Relaxed structures: Pm-3m Fe4N(110) on P-4m2 CdZnTe2(100) [zincblende (110)]

3 cells of Fe4N(110) on 2 of CdZnTe2(100), with [1-11] along [001]; the film is strained by −2.8% and −4.5% in the plane and +4.0% along its normal. The learned potential PET-MAD placed the film on the substrate, for up to three pairs of terminations. DFT then relaxed up to 6 Å on each side of the interface, with the rest of the substrate held and the rest of the film rigid, and the same atoms of each slab alone.

The interface (10 Cd, 60 Fe, 15 N, 20 Te and 10 Zn atoms), relaxed in r2SCAN+rVV10:
115
Lattice="0 6.3806 0 -8.861 0 0 0 0 48" pbc="T T F"
Te -6.65 4.465 6.855
Te -2.219 4.465 6.855
Cd -4.434 5.92 7.574
Cd -0.004 5.92 7.574
Te -4.434 1.747 9.22
Te -0.003 1.747 9.22
Zn -6.648 3.23 9.161
Zn -2.218 3.23 9.161
Cd -4.431 0 11.424
Cd 0 0 11.424
Te -6.646 4.653 11.424
Te -2.215 4.653 11.424
Te -4.431 1.727 13.64
Te 0 1.727 13.64
Zn -6.646 3.19 13.64
Zn -2.215 3.19 13.64
Cd -4.431 0 15.855
Cd 0 0 15.855
Te -6.646 4.653 15.855
Te -2.215 4.653 15.855
Te -4.431 1.727 18.07
Te 0 1.727 18.07
Zn -6.646 3.19 18.07
Zn -2.215 3.19 18.07
Cd -4.431 0 20.285
Cd 0 0 20.285
Te -6.646 4.653 20.285
Te -2.215 4.653 20.285
Te -8.854 1.747 22.471
Te -4.43 1.76 22.478
Zn -6.65 3.211 22.533
Zn -2.205 3.194 22.517
Cd -4.423 6.291 24.545
Cd -8.814 6.325 24.6
Te -6.612 4.615 24.803
Te -2.176 4.639 24.754
Te -4.094 1.523 26.947
Te -8.576 1.652 26.852
Zn -2.571 3.961 27.309
Zn -6.926 4.162 27.473
Fe -6.337 1.705 28.527
Fe -1.854 1.541 28.572
Fe -0.318 3.839 28.639
Fe -8.245 6.041 28.633
Fe -4.761 3.472 28.654
Fe -3.41 6.058 28.69
N -7.139 0.58 29.949
Fe -2.637 3.797 29.909
N -4.195 4.784 29.922
Fe -5.7 5.83 29.88
N -1.192 2.675 30.011
Fe -7.074 3.754 30
Fe -4.118 1.578 30.081
Fe -1.28 5.969 30.082
Fe -8.479 1.794 30.306
Fe -6.294 1.524 31.402
Fe -2.016 1.677 31.434
Fe -4.911 3.709 31.365
Fe -0.591 3.826 31.419
Fe -7.833 5.83 31.364
Fe -3.496 5.815 31.413
N -2.72 0.526 32.805
Fe -8.619 1.596 32.837
Fe -4.196 1.586 32.839
N -5.663 2.662 32.807
Fe -7.181 3.669 32.77
Fe -2.74 3.74 32.837
N -8.609 4.802 32.813
Fe -5.675 5.801 32.813
Fe -1.22 5.878 32.831
Fe -6.407 1.591 34.223
Fe -1.977 1.591 34.223
Fe -4.931 3.718 34.223
Fe -0.5 3.718 34.223
Fe -7.884 5.845 34.223
Fe -3.454 5.845 34.223
N -7.146 0.528 35.617
Fe -8.623 1.591 35.617
Fe -4.192 1.591 35.617
N -1.238 2.655 35.617
Fe -7.146 3.718 35.617
Fe -2.715 3.718 35.617
N -4.192 4.782 35.617
Fe -5.669 5.845 35.617
Fe -1.238 5.845 35.617
Fe -6.407 1.591 37.01
Fe -1.977 1.591 37.01
Fe -4.931 3.718 37.01
Fe -0.5 3.718 37.01
Fe -7.884 5.845 37.01
Fe -3.454 5.845 37.01
N -2.715 0.528 38.404
Fe -8.623 1.591 38.404
Fe -4.192 1.591 38.404
N -5.669 2.655 38.404
Fe -7.146 3.718 38.404
Fe -2.715 3.718 38.404
N -8.623 4.782 38.404
Fe -5.669 5.845 38.404
Fe -1.238 5.845 38.404
Fe -6.407 1.591 39.798
Fe -1.977 1.591 39.798
Fe -4.931 3.718 39.798
Fe -0.5 3.718 39.798
Fe -7.884 5.845 39.798
Fe -3.454 5.845 39.798
N -7.146 0.528 41.191
Fe -8.623 1.591 41.191
Fe -4.192 1.591 41.191
N -1.238 2.655 41.191
Fe -7.146 3.718 41.191
Fe -2.715 3.718 41.191
N -4.192 4.782 41.191
Fe -5.669 5.845 41.191
Fe -1.238 5.845 41.191

The strained slab of Pm-3m Fe4N(110) alone (60 Fe and 15 N atoms), relaxed in r2SCAN+rVV10:
75
Lattice="0 6.3806 0 -8.861 0 0 0 0 25.6" pbc="T T F"
Fe -2.015 1.431 6.537
Fe -6.28 1.67 6.54
Fe -4.969 3.558 6.537
Fe -0.373 3.797 6.54
Fe -7.923 5.685 6.537
Fe -3.326 5.923 6.54
N -7.102 0.486 7.815
N -1.195 2.613 7.815
N -4.148 4.74 7.815
Fe -8.579 1.549 7.899
Fe -4.148 1.55 7.86
Fe -7.102 3.676 7.86
Fe -2.672 3.675 7.899
Fe -5.626 5.802 7.899
Fe -1.194 5.803 7.86
Fe -6.371 1.545 9.283
Fe -1.926 1.553 9.283
Fe -4.88 3.68 9.283
Fe -0.464 3.672 9.283
Fe -7.833 5.807 9.283
Fe -3.417 5.798 9.283
N -2.671 0.486 10.692
Fe -8.579 1.549 10.692
Fe -4.148 1.549 10.679
N -5.625 2.613 10.692
Fe -7.102 3.676 10.679
Fe -2.671 3.676 10.692
N -8.579 4.739 10.692
Fe -5.625 5.803 10.692
Fe -1.194 5.803 10.679
Fe -6.363 1.549 12.103
Fe -1.933 1.549 12.103
Fe -4.886 3.676 12.103
Fe -0.456 3.676 12.103
Fe -7.84 5.803 12.103
Fe -3.41 5.803 12.103
N -7.102 0.486 13.497
Fe -8.579 1.549 13.497
Fe -4.148 1.549 13.497
N -1.194 2.613 13.497
Fe -7.102 3.676 13.497
Fe -2.671 3.676 13.497
N -4.148 4.74 13.497
Fe -5.625 5.803 13.497
Fe -1.194 5.803 13.497
Fe -6.363 1.549 14.891
Fe -1.933 1.549 14.891
Fe -4.886 3.676 14.891
Fe -0.456 3.676 14.891
Fe -7.84 5.803 14.891
Fe -3.41 5.803 14.891
N -2.671 0.486 16.284
Fe -8.579 1.549 16.284
Fe -4.148 1.549 16.284
N -5.625 2.613 16.284
Fe -7.102 3.676 16.284
Fe -2.671 3.676 16.284
N -8.579 4.74 16.284
Fe -5.625 5.803 16.284
Fe -1.194 5.803 16.284
Fe -6.363 1.549 17.678
Fe -1.933 1.549 17.678
Fe -4.886 3.676 17.678
Fe -0.456 3.676 17.678
Fe -7.84 5.803 17.678
Fe -3.41 5.803 17.678
N -7.102 0.486 19.072
Fe -8.579 1.549 19.072
Fe -4.148 1.549 19.072
N -1.194 2.613 19.072
Fe -7.102 3.676 19.072
Fe -2.671 3.676 19.072
N -4.148 4.74 19.072
Fe -5.625 5.803 19.072
Fe -1.194 5.803 19.072

The interface (10 Cd, 60 Fe, 15 N, 20 Te and 10 Zn atoms), relaxed in r2SCAN+rVV10:
115
Lattice="0 6.3806 0 -8.861 0 0 0 0 48" pbc="T T F"
Te -4.432 1.645 6.706
Te -0.002 1.645 6.706
Zn -6.649 2.778 7.495
Zn -2.219 2.778 7.495
Cd -8.86 0.088 9.049
Cd -4.429 0.088 9.049
Te -6.646 4.718 9.219
Te -2.216 4.718 9.219
Te -4.431 1.727 11.374
Te 0 1.727 11.374
Zn -6.646 3.19 11.374
Zn -2.215 3.19 11.374
Cd -4.431 0 13.589
Cd 0 0 13.589
Te -6.646 4.653 13.589
Te -2.215 4.653 13.589
Te -4.431 1.727 15.805
Te 0 1.727 15.805
Zn -6.646 3.19 15.805
Zn -2.215 3.19 15.805
Cd -4.431 0 18.02
Cd 0 0 18.02
Te -6.646 4.653 18.02
Te -2.215 4.653 18.02
Te -4.431 1.727 20.235
Te 0 1.727 20.235
Zn -6.646 3.19 20.235
Zn -2.215 3.19 20.235
Te -6.622 4.693 22.392
Te -2.232 4.697 22.405
Cd -8.848 6.363 22.448
Cd -4.435 0.05 22.493
Zn -2.23 3.109 24.488
Zn -6.649 3.246 24.579
Te -8.847 1.735 24.657
Te -4.451 1.728 24.737
Te -2.037 4.531 26.847
Te -6.549 4.635 26.871
Cd -4.662 0.886 27.436
Cd -8.584 1.591 27.437
Fe -4.194 4.52 28.618
Fe -6.292 2.665 28.664
Fe -1.747 2.755 28.72
Fe -8.814 4.412 28.66
Fe -2.495 6.278 28.705
Fe -6.87 0.357 28.981
N -2.104 1.294 29.999
Fe -3.699 2.218 29.994
N -5.095 3.388 30.004
Fe -0.535 0.318 30.072
Fe -8.143 2.462 30.145
N -7.998 5.516 30.056
Fe -4.872 0.064 30.173
Fe -6.486 4.536 30.347
Fe -2.118 4.51 30.284
Fe -5.821 2.202 31.375
Fe -7.352 0.202 31.528
Fe -2.79 0.21 31.5
Fe -1.459 2.358 31.478
Fe -4.268 4.294 31.528
Fe -8.801 4.513 31.521
Fe -5.097 0.13 32.885
Fe -0.661 0.206 32.913
N -6.541 1.246 32.9
Fe -8.022 2.31 32.88
Fe -3.623 2.254 32.91
N -0.647 3.363 32.896
Fe -6.538 4.405 32.919
N -3.593 5.492 32.889
Fe -2.12 4.432 32.951
Fe -7.289 0.169 34.309
Fe -2.858 0.169 34.309
Fe -5.812 2.296 34.309
Fe -1.382 2.296 34.309
Fe -8.766 4.423 34.309
Fe -4.335 4.423 34.309
Fe -5.074 0.169 35.703
Fe -0.643 0.169 35.703
N -2.12 1.233 35.703
Fe -8.027 2.296 35.703
Fe -3.597 2.296 35.703
N -5.074 3.36 35.703
Fe -6.551 4.423 35.703
Fe -2.12 4.423 35.703
N -8.027 5.487 35.703
Fe -7.289 0.169 37.096
Fe -2.858 0.169 37.096
Fe -5.812 2.296 37.096
Fe -1.382 2.296 37.096
Fe -8.766 4.423 37.096
Fe -4.335 4.423 37.096
Fe -5.074 0.169 38.49
Fe -0.643 0.169 38.49
N -6.551 1.233 38.49
Fe -8.027 2.296 38.49
Fe -3.597 2.296 38.49
N -0.643 3.36 38.49
Fe -6.551 4.423 38.49
Fe -2.12 4.423 38.49
N -3.597 5.487 38.49
Fe -7.289 0.169 39.884
Fe -2.858 0.169 39.884
Fe -5.812 2.296 39.884
Fe -1.382 2.296 39.884
Fe -8.766 4.423 39.884
Fe -4.335 4.423 39.884
Fe -5.074 0.169 41.277
Fe -0.643 0.169 41.277
N -2.12 1.233 41.277
Fe -8.027 2.296 41.277
Fe -3.597 2.296 41.277
N -5.074 3.36 41.277
Fe -6.551 4.423 41.277
Fe -2.12 4.423 41.277
N -8.027 5.487 41.277

The interface (10 Cd, 60 Fe, 15 N, 20 Te and 10 Zn atoms), relaxed in r2SCAN+rVV10:
115
Lattice="0 6.3806 0 -8.861 0 0 0 0 50.4" pbc="T T F"
Te -6.65 4.465 7.596
Te -2.219 4.465 7.596
Cd -4.434 5.92 8.315
Cd -0.004 5.92 8.315
Zn -6.648 3.23 9.902
Zn -2.218 3.23 9.902
Te -4.434 1.747 9.961
Te -0.003 1.747 9.961
Cd -4.431 0 12.165
Cd 0 0 12.165
Te -6.646 4.653 12.165
Te -2.215 4.653 12.165
Te -4.431 1.727 14.381
Te 0 1.727 14.381
Zn -6.646 3.19 14.381
Zn -2.215 3.19 14.381
Cd -4.431 0 16.596
Cd 0 0 16.596
Te -6.646 4.653 16.596
Te -2.215 4.653 16.596
Te -4.431 1.727 18.811
Te 0 1.727 18.811
Zn -6.646 3.19 18.811
Zn -2.215 3.19 18.811
Cd -4.431 0 21.026
Cd 0 0 21.026
Te -6.646 4.653 21.026
Te -2.215 4.653 21.026
Te -4.413 1.772 23.192
Zn -6.668 3.176 23.238
Te 0.001 1.704 23.257
Zn -2.181 3.209 23.272
Cd -4.357 6.117 25.08
Te -6.638 4.579 25.465
Cd -8.842 6.36 25.458
Te -2.112 4.558 25.586
Te -4.171 1.569 27.344
Te -8.549 1.492 27.867
Zn -5.698 3.78 27.907
Zn -3.182 4.722 28.183
Fe -2.06 1.949 28.928
Fe -8.188 3.805 29.038
Fe -5.151 6.082 28.961
Fe -4.611 2.03 30.054
N -0.119 5.127 30.131
Fe -7.541 6.254 30.129
N -6.022 0.876 30.178
N -3.062 3.003 30.176
Fe -1.669 4.175 30.2
Fe -6.074 4.182 30.323
Fe -3.069 6.281 30.273
Fe -0.153 1.983 30.464
Fe -6.715 1.993 31.546
Fe -2.385 1.935 31.621
Fe -3.831 4.066 31.551
Fe -0.826 6.179 31.566
Fe -5.254 6.262 31.623
Fe -8.247 4.132 31.653
N -1.571 0.87 32.997
Fe -0.101 1.946 33.045
Fe -4.537 1.951 32.998
N -7.481 3.009 33.004
Fe -1.588 4.039 32.972
N -4.532 5.139 32.994
Fe -7.47 6.228 32.963
Fe -3.04 6.176 33.047
Fe -6.015 4.091 33.054
Fe -6.734 1.941 34.409
Fe -2.318 1.923 34.419
Fe -8.216 4.075 34.416
Fe -3.787 4.058 34.403
Fe -5.26 6.2 34.414
Fe -0.829 6.171 34.4
N -6.004 0.875 35.822
Fe -4.527 1.939 35.822
Fe -0.096 1.939 35.822
N -3.05 3.002 35.822
Fe -6.004 4.066 35.822
Fe -1.573 4.066 35.822
N -0.096 5.129 35.822
Fe -7.48 6.193 35.822
Fe -3.05 6.193 35.822
Fe -6.742 1.939 37.216
Fe -2.312 1.939 37.216
Fe -8.219 4.066 37.216
Fe -3.788 4.066 37.216
Fe -5.265 6.193 37.216
Fe -0.835 6.193 37.216
N -1.573 0.875 38.61
Fe -4.527 1.939 38.61
Fe -0.096 1.939 38.61
N -7.48 3.002 38.61
Fe -6.004 4.066 38.61
Fe -1.573 4.066 38.61
N -4.527 5.129 38.61
Fe -7.48 6.193 38.61
Fe -3.05 6.193 38.61
Fe -6.742 1.939 40.003
Fe -2.312 1.939 40.003
Fe -8.219 4.066 40.003
Fe -3.788 4.066 40.003
Fe -5.265 6.193 40.003
Fe -0.835 6.193 40.003
N -6.004 0.875 41.397
Fe -4.527 1.939 41.397
Fe -0.096 1.939 41.397
N -3.05 3.002 41.397
Fe -6.004 4.066 41.397
Fe -1.573 4.066 41.397
N -0.096 5.129 41.397
Fe -7.48 6.193 41.397
Fe -3.05 6.193 41.397
Fe -2.312 1.939 42.791
Fe -8.219 4.066 42.791
Fe -5.265 6.193 42.791

The strained slab of Pm-3m Fe4N(110) alone (60 Fe and 15 N atoms), relaxed in r2SCAN+rVV10:
75
Lattice="0 6.3806 0 -8.861 0 0 0 0 28" pbc="T T F"
Fe -1.95 1.66 7.309
Fe -7.859 3.787 7.308
Fe -4.905 5.913 7.309
N -5.874 0.936 8.254
N -2.92 3.063 8.254
N -8.828 5.19 8.254
Fe -4.38 1.973 8.354
Fe -1.429 4.103 8.353
Fe -7.335 6.229 8.354
Fe -8.848 2.043 8.664
Fe -5.896 4.169 8.664
Fe -2.942 6.297 8.664
Fe -6.584 1.988 9.691
Fe -3.631 4.115 9.69
Fe -0.677 6.242 9.691
Fe -2.198 2.033 9.848
Fe -8.106 4.16 9.848
Fe -5.153 6.286 9.848
N -1.398 0.897 11.176
Fe -8.791 1.973 11.229
Fe -4.37 1.982 11.157
N -7.305 3.024 11.176
Fe -5.837 4.1 11.229
Fe -1.417 4.109 11.158
N -4.352 5.151 11.176
Fe -7.324 6.235 11.158
Fe -2.884 6.227 11.228
Fe -6.558 1.946 12.572
Fe -2.13 1.962 12.598
Fe -8.038 4.088 12.598
Fe -3.604 4.073 12.572
Fe -5.084 6.215 12.598
Fe -0.651 6.2 12.572
N -5.824 0.895 14
Fe -8.777 1.959 14
Fe -4.347 1.959 14
N -2.87 3.022 14
Fe -5.824 4.086 14
Fe -1.393 4.086 14
N -8.777 5.149 14
Fe -7.3 6.213 14
Fe -2.87 6.213 14
Fe -6.562 1.959 15.394
Fe -2.131 1.959 15.394
Fe -8.039 4.086 15.394
Fe -3.608 4.086 15.394
Fe -5.085 6.213 15.394
Fe -0.655 6.213 15.394
N -1.393 0.895 16.787
Fe -8.777 1.959 16.787
Fe -4.347 1.959 16.787
N -7.3 3.022 16.787
Fe -5.824 4.086 16.787
Fe -1.393 4.086 16.787
N -4.347 5.149 16.787
Fe -7.3 6.213 16.787
Fe -2.87 6.213 16.787
Fe -6.562 1.959 18.181
Fe -2.131 1.959 18.181
Fe -8.039 4.086 18.181
Fe -3.608 4.086 18.181
Fe -5.085 6.213 18.181
Fe -0.655 6.213 18.181
N -5.824 0.895 19.575
Fe -8.777 1.959 19.575
Fe -4.347 1.959 19.575
N -2.87 3.022 19.575
Fe -5.824 4.086 19.575
Fe -1.393 4.086 19.575
N -8.777 5.149 19.575
Fe -7.3 6.213 19.575
Fe -2.87 6.213 19.575
Fe -2.131 1.959 20.968
Fe -8.039 4.086 20.968
Fe -5.085 6.213 20.968
